Relaxed crystal structures

La12Co6Sn (Im-3), relaxed in r2SCAN:
{"group": "Im-3", "cell": {"a": 10.196}, "sites": [["La", "24g", 0, 0.1913, 0.3104], ["Co", "12e", 0.1111, 0, 0.5], ["Sn", "2a", 0, 0, 0]]}

La12Ni6Sn (Im-3), relaxed in r2SCAN:
{"group": "Im-3", "cell": {"a": 10.233}, "sites": [["La", "24g", 0, 0.1808, 0.3122], ["Ni", "12e", 0.125, 0, 0.5], ["Sn", "2a", 0, 0, 0]]}

La12Co6Sn (Im-3), relaxed in PBEsol:
{"group": "Im-3", "cell": {"a": 9.916}, "sites": [["La", "24g", 0, 0.1862, 0.3121], ["Co", "12e", 0.1289, 0, 0.5], ["Sn", "2a", 0, 0, 0]]}

La12CoNi6 (Im-3), relaxed in r2SCAN:
{"group": "Im-3", "cell": {"a": 10.085}, "sites": [["La", "24g", 0, 0.1808, 0.3065], ["Ni", "12e", 0.1287, 0, 0.5], ["Co", "2a", 0, 0, 0]]}

La12Fe6Sn (Im-3), relaxed in r2SCAN:
{"group": "Im-3", "cell": {"a": 10.318}, "sites": [["La", "24g", 0, 0.1952, 0.3002], ["Fe", "12e", 0.1071, 0, 0.5], ["Sn", "2a", 0, 0, 0]]}

La12Fe6Sn (Im-3), relaxed in PBEsol:
{"group": "Im-3", "cell": {"a": 9.975}, "sites": [["La", "24g", 0, 0.1956, 0.3042], ["Fe", "12e", 0.1081, 0, 0.5], ["Sn", "2a", 0, 0, 0]]}

La12Fe6Sb (Im-3), relaxed in r2SCAN:
{"group": "Im-3", "cell": {"a": 10.323}, "sites": [["La", "24g", 0, 0.1961, 0.3014], ["Fe", "12e", 0.1063, 0, 0.5], ["Sb", "2a", 0, 0, 0]]}

La12TiCo6 (Cm), relaxed in r2SCAN:
{"group": "Cm", "cell": {"a": 14.354, "b": 10.155, "c": 10.087, "beta": 134.54}, "sites": [["La", "2a", 0, 0, 0], ["La", "2a", 0.0206, 0, 0.6447], ["La", "2a", 0.3884, 0, 0.0173], ["La", "2a", 0.4254, 0, 0.4258], ["La", "4b", 0.0194, 0.188, 0.333], ["La", "4b", 0.2067, 0.3112, 0.8355], ["La", "4b", 0.2113, 0.3052, 0.2236], ["La", "4b", 0.3986, 0.1834, 0.7145], ["Ti", "2a", 0.7071, 0, 0.5078], ["Co", "2a", 0.2095, 0, 0.3217], ["Co", "2a", 0.2141, 0, 0.5611], ["Co", "2a", 0.6139, 0, 0.9131], ["Co", "2a", 0.8354, 0, 0.1618], ["Co", "4b", 0.2132, 0.1114, 0.0428]]}

La12Ni7 (Im-3), relaxed in r2SCAN:
{"group": "Im-3", "cell": {"a": 10.033}, "sites": [["La", "24g", 0, 0.1817, 0.3038], ["Ni", "12e", 0.1296, 0, 0.5], ["Ni", "2a", 0, 0, 0]]}

La12Ni6Ru (Im-3), relaxed in r2SCAN:
{"group": "Im-3", "cell": {"a": 9.979}, "sites": [["La", "24g", 0, 0.1787, 0.301], ["Ni", "12e", 0.1308, 0, 0.5], ["Ru", "2a", 0, 0, 0]]}

La12V6Sn (R-3), relaxed in r2SCAN:
{"group": "R-3", "cell": {"a": 14.227, "c": 9.861}, "sites": [["La", "18f", 0.0173, 0.269, 0.0281], ["La", "18f", 0.0502, 0.1568, 0.699], ["V", "18f", 0.0455, 0.5022, 0.1104], ["Sn", "3a", 0, 0, 0]]}

La12V6Sn (R-3), no spin, relaxed in r2SCAN:
{"group": "R-3", "cell": {"a": 14.051, "c": 9.826}, "sites": [["La", "18f", 0.008, 0.2642, -0.005], ["La", "18f", 0.0604, 0.1575, 0.6937], ["V", "18f", 0.0142, 0.4983, 0.0875], ["Sn", "3a", 0, 0, 0]]}
